Relaxed structures: Pm-3m FeCo(110) on Fddd Ag2SO4(011)

4 cells of FeCo(110) on 1 of Ag2SO4(011), with [001] along [100]; the film is strained by +2.1% and +1.2% in the plane and −1.8% along its normal. The learned potential PET-MAD placed the film on the substrate, for up to three pairs of terminations. DFT then relaxed up to 6 Å on each side of the interface, with the rest of the substrate held and the rest of the film rigid, and the same atoms of each slab alone.

The strained slab of Pm-3m FeCo(110) alone (24 Co and 24 Fe atoms), relaxed in r2SCAN+rVV10:
48
Lattice="5.7743 0 0 0 8.098 0 0 0 23.04" pbc="T T F"
Co 2.169 1.992 6.647
Co 5.056 1.992 6.647
Fe 0.725 4.016 6.582
Fe 3.612 4.016 6.582
Co 2.168 6.041 6.647
Co 5.056 6.041 6.647
Fe 0.725 8.065 6.582
Fe 3.612 8.065 6.582
Fe 0.725 1.992 8.53
Fe 3.612 1.993 8.53
Fe 0.725 6.042 8.53
Fe 3.612 6.041 8.53
Co 2.168 4.017 8.555
Co 5.056 4.017 8.555
Co 2.169 8.066 8.555
Co 5.055 8.066 8.555
Co 2.169 1.991 10.533
Co 5.055 1.991 10.533
Fe 0.725 4.015 10.529
Fe 3.612 4.016 10.529
Co 2.168 6.04 10.533
Co 5.056 6.04 10.533
Fe 0.725 8.065 10.529
Fe 3.612 8.064 10.529
Fe 0.725 1.992 12.501
Fe 3.612 1.992 12.501
Co 2.168 4.016 12.501
Co 5.056 4.016 12.501
Fe 0.725 6.041 12.501
Fe 3.612 6.041 12.501
Co 2.168 8.065 12.501
Co 5.056 8.065 12.501
Co 2.168 1.992 14.464
Co 5.056 1.992 14.464
Fe 0.725 4.016 14.464
Fe 3.612 4.016 14.464
Co 2.168 6.041 14.464
Co 5.056 6.041 14.464
Fe 0.725 8.065 14.464
Fe 3.612 8.065 14.464
Fe 0.725 1.992 16.427
Fe 3.612 1.992 16.427
Co 2.168 4.016 16.427
Co 5.056 4.016 16.427
Fe 0.725 6.041 16.427
Fe 3.612 6.041 16.427
Co 2.168 8.065 16.427
Co 5.056 8.065 16.427
